Relaxed structures: ErAs on GaP(001)

The contact is strained to fit the semiconductor's face, in one or more orientations, and the learned potential PET-MAD chose the terminations. DFT then relaxed each cell, with the semiconductor's middle held.

A periodic cell with two interfaces (As14Er19Ga40P42), relaxed in r2SCAN:
115
Lattice="3.8537 7.7075 0 -7.7075 3.8537 0 1.0669 -1.4282 34.8149" pbc="T T T"
P -3.854 1.927 0.681
P 0 1.927 0.681
P -3.854 5.781 0.681
P 0 5.781 0.681
P -3.854 9.634 0.681
Ga -1.927 1.927 2.044
Ga -5.781 5.781 2.044
Ga -1.927 5.781 2.044
Ga 1.927 5.781 2.044
Ga -1.927 9.634 2.044
P -5.781 3.854 3.406
P -1.927 3.854 3.406
P 1.927 3.854 3.406
P -1.927 7.707 3.406
P 1.927 7.707 3.406
Ga 0 0 4.769
Ga -3.854 3.854 4.769
Ga 0 3.854 4.769
Ga -3.854 7.708 4.769
Ga 0 7.707 4.769
P -3.816 1.944 6.135
P -3.853 5.772 6.132
P -3.877 9.606 6.101
P 0.088 1.95 6.152
P -0.047 5.754 6.174
Ga -1.943 9.642 7.425
Ga -1.838 1.966 7.473
Ga 1.911 5.684 7.483
Ga -5.694 5.762 7.59
Ga -2 5.762 7.57
P 2.091 7.663 8.684
P -2.009 7.751 8.834
P -5.794 3.796 8.889
P -1.947 3.837 9.009
P 2.064 3.823 9.052
Ga 0.132 7.945 9.766
Ga -3.945 2.919 10.117
Ga 0.075 3.841 10.306
Ga 3.804 7.416 10.328
Ga -3.737 8.621 10.424
P -0.523 1.817 11.782
P 0.388 5.83 11.756
Er -5.564 6.048 12.182
P -3.112 7.176 12.249
P -4.6 3.519 12.29
Er -2.031 4.557 12.273
Er -0.702 8.408 12.376
Er 0.986 5.492 14.791
Er -0.85 1.495 14.855
As 1.92 2.505 14.911
As 3.866 6.38 14.875
Er -4.805 3.436 15.022
As -1.868 4.427 14.974
Er -3.047 7.405 15.034
As 0.041 8.292 14.968
As -0.936 1.54 17.734
As 0.975 5.404 17.678
Er 3.863 6.379 17.731
Er 1.926 2.515 17.755
As -4.779 3.475 17.807
Er -1.893 4.428 17.766
As -2.887 7.319 17.811
Er 0.038 8.286 17.782
Er 0.961 5.352 20.484
Er -0.933 1.497 20.64
As 1.914 2.503 20.551
Er -4.744 3.507 20.59
As -1.893 4.44 20.614
As 3.912 6.358 20.591
As 0.024 8.307 20.57
Er -2.862 7.394 20.653
Er 1.988 2.41 23.287
As 1.01 5.672 23.306
Er 3.928 6.316 23.338
Er 0.211 8.444 23.324
Er -1.937 4.732 23.355
P -0.831 1.332 23.452
P -3.063 7.349 23.45
As -4.743 3.534 23.555
P 0.675 4.098 24.95
Ga -1.689 0.712 25.748
Ga -3.932 4.194 25.896
Ga -0.581 8.19 25.969
Ga 2.662 4.327 26.182
Ga -1.309 4.355 26.292
P 3.026 6.42 27.112
P -4.667 6.154 27.233
P -4.653 2.425 27.322
P -0.902 2.335 27.356
P -0.874 6.338 27.416
Ga 1.081 2.388 28.647
Ga -2.777 10.163 28.616
Ga -2.793 2.411 28.738
Ga -2.805 6.303 28.716
Ga 1.109 6.278 28.659
P 1.067 0.499 30.046
P -2.787 4.352 30.046
P 1.067 4.352 30.046
P -2.787 8.206 30.046
P 1.067 8.206 30.046
Ga -0.86 0.499 31.409
Ga -4.714 4.352 31.409
Ga -0.86 4.352 31.409
Ga 2.994 4.352 31.409
Ga -0.86 8.206 31.409
P -4.714 2.425 32.771
P -0.86 2.425 32.771
P -4.714 6.279 32.771
P -0.86 6.279 32.771
P 2.994 6.279 32.771
Ga -2.787 2.425 34.134
Ga 1.067 2.425 34.134
Ga -2.787 6.279 34.134
Ga 1.067 6.279 34.134
Ga -2.787 10.133 34.134

A periodic cell with two interfaces (As21Er28Ga54P60), relaxed in r2SCAN:
163
Lattice="7.7075 0 0 0 11.5612 0 -1.8109 1.9321 39.2346" pbc="T T T"
P 0 1.927 0.681
P 3.854 1.927 0.681
P 0 5.781 0.681
P 3.854 5.781 0.681
P 0 9.634 0.681
P 3.854 9.634 0.681
Ga 1.927 1.927 2.044
Ga 5.781 1.927 2.044
Ga 1.927 5.781 2.044
Ga 5.781 5.781 2.044
Ga 1.927 9.634 2.044
Ga 5.781 9.634 2.044
P 1.927 3.854 3.406
P 5.781 3.854 3.406
P 1.927 7.708 3.406
P 5.781 7.708 3.406
P 1.927 11.561 3.406
P 5.781 11.561 3.406
Ga 0 3.854 4.769
Ga 3.854 3.854 4.769
Ga 0 7.707 4.769
Ga 3.854 7.707 4.769
Ga 0 11.561 4.769
Ga 3.854 11.561 4.769
P 0 1.926 6.136
P 3.854 1.926 6.136
P 0 5.766 6.14
P 3.854 5.766 6.14
P 0 9.649 6.14
P 3.853 9.649 6.14
Ga 1.927 1.925 7.499
Ga 5.78 1.925 7.499
Ga 1.927 5.784 7.512
Ga 5.78 5.784 7.512
Ga 1.927 9.63 7.512
Ga 5.78 9.63 7.512
P 1.927 7.707 8.836
P 5.78 7.707 8.836
P 1.927 3.823 8.893
P 5.78 3.823 8.892
P 1.927 11.589 8.895
P 5.78 11.589 8.895
Ga 0 7.707 10.188
Ga 3.853 7.707 10.188
Ga 0 3.867 10.259
Ga 3.853 3.866 10.259
Ga -0.001 11.543 10.262
Ga 3.854 11.544 10.262
P -0.001 5.849 11.624
P 3.853 5.85 11.624
P -0.001 9.56 11.631
P 3.853 9.56 11.631
P -0.001 1.927 11.946
P 3.853 1.927 11.943
Er 1.926 4.214 12.746
Er 5.781 4.217 12.746
Er 1.926 11.204 12.747
Er 5.781 11.202 12.747
Er -0.011 7.715 14.525
Er 3.845 7.715 14.508
As -0.003 4.745 14.756
As 3.85 4.743 14.754
As -0.003 10.682 14.758
As 3.851 10.684 14.755
Er 0.005 1.932 14.961
Er 3.857 1.932 14.963
As 1.928 7.713 16.561
As 5.752 7.713 16.562
Er 1.928 4.816 16.799
Er 5.778 4.816 16.799
Er 1.928 10.611 16.8
Er 5.778 10.611 16.8
As 1.933 1.933 16.877
As 5.785 1.933 16.875
Er -0.024 7.713 18.728
Er 3.836 7.713 18.797
Er 0.007 1.933 18.899
Er 3.863 1.933 18.905
As -0.001 4.845 18.858
As 3.856 4.852 18.868
As -0.001 10.581 18.858
As 3.855 10.575 18.868
As 1.942 1.933 20.907
As 5.792 1.933 20.905
Er 1.917 4.827 20.922
Er 5.793 4.825 20.929
As 1.736 7.713 20.907
Er 1.917 10.6 20.923
Er 5.793 10.601 20.93
As 5.898 7.713 20.96
Er 3.781 7.713 22.58
Er 0.02 1.932 22.866
Er 3.876 1.933 22.882
As 0.011 4.808 23.028
As 3.871 4.815 23.035
As 0.011 10.618 23.028
As 3.871 10.612 23.035
Er -0.203 7.712 23.636
Er 1.945 4.115 25.016
Er 5.845 4.098 25.027
Er 1.945 11.31 25.016
Er 5.845 11.326 25.027
As 4.189 7.713 25.246
P 0.069 1.932 25.783
P 3.913 1.932 25.818
P 0.079 5.924 26.176
P 0.079 9.5 26.175
P 3.99 5.791 26.495
P 3.99 9.634 26.495
Ga 2.001 1.932 27.45
Ga 5.887 1.931 27.459
Ga 1.909 5.866 27.708
Ga 1.908 9.559 27.707
Ga 6.014 5.836 27.759
Ga 6.015 9.587 27.759
P 2.02 3.825 28.926
P 2.019 11.599 28.926
P 5.917 3.804 28.96
P 5.917 11.619 28.96
P 2.013 7.712 29.118
P 5.923 7.712 29.134
Ga 0.123 3.813 30.348
Ga 3.963 3.839 30.308
Ga 0.123 11.612 30.348
Ga 3.962 11.586 30.308
Ga 3.967 7.712 30.424
Ga 0.116 7.712 30.482
P 3.964 1.932 31.709
P 0.117 5.741 31.748
P 3.965 5.752 31.726
P 0.117 9.684 31.748
P 3.965 9.672 31.726
P 0.124 1.932 31.753
Ga 2.054 1.932 33.102
Ga 5.888 1.932 33.094
Ga 2.046 5.774 33.104
Ga 5.891 5.774 33.101
Ga 2.046 9.652 33.104
Ga 5.891 9.652 33.101
P 2.043 3.859 34.466
P 5.897 3.859 34.466
P 2.043 7.713 34.466
P 5.897 7.713 34.466
P 2.043 11.566 34.466
P 5.897 11.566 34.466
Ga 0.116 3.859 35.828
Ga 3.97 3.859 35.828
Ga 0.116 7.713 35.828
Ga 3.97 7.713 35.828
Ga 0.116 11.566 35.828
Ga 3.97 11.566 35.828
P 0.116 1.932 37.191
P 3.97 1.932 37.191
P 0.116 5.786 37.191
P 3.97 5.786 37.191
P 0.116 9.64 37.191
P 3.97 9.64 37.191
Ga 2.043 1.932 38.553
Ga 5.897 1.932 38.553
Ga 2.043 5.786 38.553
Ga 5.897 5.786 38.553
Ga 2.043 9.64 38.553
Ga 5.897 9.64 38.553

A periodic cell with two interfaces (As16Er21Ga33P36), relaxed in r2SCAN:
106
Lattice="7.7075 0 0 0 7.7075 0 -2.0448 3.8392 37.4272" pbc="T T T"
P 0 1.927 0.681
P 3.854 1.927 0.681
P 0 5.781 0.681
P 3.854 5.781 0.681
Ga 1.927 1.927 2.044
Ga 5.781 1.927 2.044
Ga 1.927 5.781 2.044
Ga 5.781 5.781 2.044
P 1.927 3.854 3.406
P 5.781 3.854 3.406
P 1.927 7.707 3.406
P 5.781 7.707 3.406
Ga 0 3.854 4.769
Ga 3.854 3.854 4.769
Ga 0 7.707 4.769
Ga 3.854 7.707 4.769
P -0.003 1.927 6.127
P 3.85 1.927 6.127
P 0 5.78 6.17
P 3.854 5.78 6.171
Ga 1.923 1.926 7.469
Ga 5.777 1.926 7.468
Ga 1.927 5.778 7.539
Ga 5.781 5.778 7.539
P 1.924 3.835 8.909
P 5.778 3.835 8.909
P 1.923 7.723 8.907
P 5.777 7.724 8.905
Ga -0.004 3.193 10.123
Ga 3.85 3.192 10.122
Ga -0.005 8.36 10.122
Ga 3.851 8.358 10.122
P -0.028 3.865 12.448
P 3.827 3.866 12.444
P -0.028 7.674 12.442
P 3.827 7.674 12.443
Er 1.898 1.915 12.604
Er 5.753 1.915 12.619
Er 1.9 5.77 12.569
Er 5.754 5.77 12.586
As 1.902 5.77 15.328
As 5.756 5.771 15.346
As 1.902 1.916 15.36
As 5.756 1.915 15.377
Er -0.027 3.841 15.425
Er 3.831 3.841 15.41
Er -0.024 7.698 15.427
Er 3.829 7.698 15.428
As 3.833 3.843 18.249
Er 1.902 1.916 18.293
Er 5.757 1.911 18.332
As -0.028 3.843 18.273
Er 1.902 5.768 18.284
Er 5.757 5.773 18.323
As -0.024 7.695 18.282
As 3.83 7.695 18.277
Er 3.852 3.842 21.128
As 1.905 5.761 21.141
As 1.905 9.631 21.146
Er -0.043 3.842 21.208
Er -0.017 7.695 21.205
Er 3.825 7.695 21.216
As 5.757 5.786 21.255
As 5.757 9.605 21.259
As 3.872 3.842 23.996
Er 1.894 5.713 23.96
Er 1.894 9.678 23.963
As -0.025 3.842 24.129
As 3.789 7.695 24.234
Er 5.798 5.79 24.276
As 0.041 7.695 24.27
Er 5.798 9.601 24.277
Ga 1.98 7.694 26.185
Er 3.925 3.841 26.71
P 5.621 5.886 27.104
P 5.621 9.502 27.104
P 1.834 5.647 27.164
P 1.834 9.74 27.164
Ga -0.2 5.738 28.453
Ga -0.199 9.65 28.453
Ga 3.799 5.96 28.607
Ga 3.799 9.428 28.607
P -0.116 3.84 29.885
P 3.747 3.84 29.865
P -0.118 7.694 29.851
P 3.724 7.694 30.094
Ga 1.809 3.839 31.243
Ga 5.672 3.839 31.248
Ga 1.721 7.693 31.309
Ga 5.739 7.693 31.303
P 1.809 5.766 32.658
P 5.663 5.766 32.658
P 1.809 9.62 32.658
P 5.663 9.62 32.658
Ga -0.118 5.766 34.021
Ga 3.736 5.766 34.021
Ga -0.118 9.62 34.021
Ga 3.736 9.62 34.021
P -0.118 3.839 35.383
P 3.736 3.839 35.383
P -0.118 7.693 35.383
P 3.736 7.693 35.383
Ga 1.809 3.839 36.746
Ga 5.663 3.839 36.746
Ga 1.809 7.693 36.746
Ga 5.663 7.693 36.746

A periodic cell with two interfaces (As24Er31Ga54P59), relaxed in r2SCAN:
168
Lattice="3.8537 3.8537 0 -11.5612 11.5612 0 5.7835 -4.1421 41.1988" pbc="T T T"
P 0 1.927 0.681
P -3.854 5.781 0.681
P 0 5.781 0.681
P -7.707 9.634 0.681
P -3.854 9.634 0.681
P -7.707 13.488 0.681
Ga 1.927 1.927 2.044
Ga -1.927 5.781 2.044
Ga 1.927 5.781 2.044
Ga -5.781 9.634 2.044
Ga -1.927 9.634 2.044
Ga -5.781 13.488 2.044
P -1.927 3.854 3.406
P 1.927 3.854 3.406
P -5.781 7.707 3.406
P -1.927 7.707 3.406
P -9.634 11.561 3.406
P -5.781 11.561 3.406
Ga 0 3.854 4.769
Ga 3.854 3.854 4.769
Ga -3.854 7.708 4.769
Ga 0 7.708 4.769
Ga -7.708 11.561 4.769
Ga -3.854 11.561 4.769
P 0.005 1.919 6.117
P -3.825 5.769 6.121
P -0.05 5.801 6.104
P -3.852 9.64 6.131
P -7.735 9.634 6.209
P -7.64 13.472 6.153
Ga 1.973 1.779 7.447
Ga 1.881 5.817 7.4
Ga -1.899 9.623 7.444
Ga -1.929 5.777 7.526
Ga -5.759 9.701 7.538
Ga -5.8 13.504 7.712
P 1.801 3.83 8.607
P -5.67 7.678 8.789
P -1.89 3.842 8.893
P -1.943 7.728 8.857
P 2.039 0.05 9.067
P -5.761 11.503 9.114
Ga 3.69 4.078 9.834
Ga 0.132 3.038 9.996
Ga -0.047 7.628 10.163
Ga -3.689 11.497 10.223
Ga -3.839 7.874 10.265
Ga -6.359 9.79 10.934
P -4.026 5.863 11.534
P -4.013 9.707 11.749
Er 1.586 1.2 11.957
P 3.444 3.176 11.983
Er -1.635 4.219 11.981
P 0.15 6.242 12.017
Er -1.72 8.172 13.305
As -3.187 5.8 13.735
As -0.076 2.754 13.822
Er 1.826 4.712 13.783
P 2.904 -0.124 13.911
Er 4.756 1.879 14.013
As -2.575 9.066 15.811
Er 1.382 1.342 15.9
As 3.28 3.294 15.902
Er -1.485 4.147 15.913
As 0.384 6.128 15.855
As -5.359 11.947 15.871
Er -4.415 7.05 16.026
Er -7.417 10.149 15.994
Er 1.826 4.717 17.947
As -2.967 5.63 17.901
Er -1.037 7.553 17.868
As -5.88 8.563 17.892
Er -3.955 10.492 17.867
As 2.775 -0.07 17.999
Er 4.725 1.835 17.982
As -0.078 2.767 17.954
Er 1.326 1.364 20.043
As 3.26 3.283 20.028
Er -1.517 4.206 20.029
As 0.394 6.148 20.008
Er -4.423 7.104 19.982
As -2.48 9.015 19.962
Er -7.312 9.993 19.998
As -5.391 11.924 19.987
As 2.781 -0.116 22.017
Er 4.736 1.782 22.045
As -2.945 5.651 22.037
Er -1.04 7.602 22.021
As -5.858 8.53 21.98
Er -3.935 10.463 22.01
Er 1.832 4.719 22.088
As -0.118 2.817 22.154
Er -7.337 9.965 24.027
Er 1.417 1.257 24.074
As 3.255 3.264 24.112
Er -4.417 7.113 24.059
As -2.451 9 24.061
As -5.389 11.873 24.052
Er -1.582 4.354 24.191
As 0.406 6.203 24.231
As -5.895 8.481 25.885
P 2.813 -0.198 26.044
Er 4.754 1.714 26.096
As -0.145 2.712 26.147
Er -1.034 7.716 26.123
Er 1.833 4.585 26.179
Er -3.878 10.296 26.173
P -3.022 5.839 26.3
P -3.152 7.527 27.813
Er 4.296 -1.812 27.899
P 6.17 0.172 27.886
Er 1.469 1.243 27.948
P 3.383 3.22 28.022
P -0.266 3.848 28.202
Ga -5.735 7.285 29.06
Ga -1.379 7.375 29.49
Ga 1.383 7.482 29.465
Ga 1.747 3.643 29.661
Ga 2.672 -0.396 29.975
Ga 5.403 -0.148 30.046
P -1.816 9.356 30.78
P -1.892 5.494 30.876
P 1.86 5.572 30.925
P -5.785 9.238 30.871
P 1.863 1.632 30.992
P 5.778 1.723 31.294
Ga -3.826 5.547 32.249
Ga -3.767 9.313 32.172
Ga -0.082 1.632 32.325
Ga -0.038 5.463 32.321
Ga 3.978 -2.295 32.438
Ga 3.767 1.703 32.467
P -3.828 7.44 33.649
P -0.002 7.441 33.642
P 3.868 -0.298 33.731
P -0.028 3.557 33.7
P -3.81 11.173 33.702
P 3.799 3.622 33.771
Ga -1.911 7.426 35.036
Ga 1.928 -0.293 35.076
Ga 5.812 -0.29 35.066
Ga -1.962 3.566 35.052
Ga 1.873 3.572 35.093
Ga -5.738 7.409 35.053
P 5.783 -2.215 36.43
P 1.93 1.638 36.43
P 5.783 1.638 36.43
P -1.924 5.492 36.43
P 1.93 5.492 36.43
P -1.924 9.346 36.43
Ga 3.857 -2.215 37.793
Ga 0.003 1.638 37.793
Ga 3.857 1.638 37.793
Ga -3.851 5.492 37.793
Ga 0.003 5.492 37.793
Ga -3.851 9.346 37.793
P 3.857 -0.288 39.155
P 7.71 -0.288 39.155
P 0.003 3.565 39.155
P 3.857 3.565 39.155
P -3.851 7.419 39.155
P 0.003 7.419 39.155
Ga 1.93 -0.288 40.518
Ga 5.783 -0.288 40.518
Ga -1.924 3.565 40.518
Ga 1.93 3.565 40.518
Ga -5.778 7.419 40.518
Ga -1.924 7.419 40.518
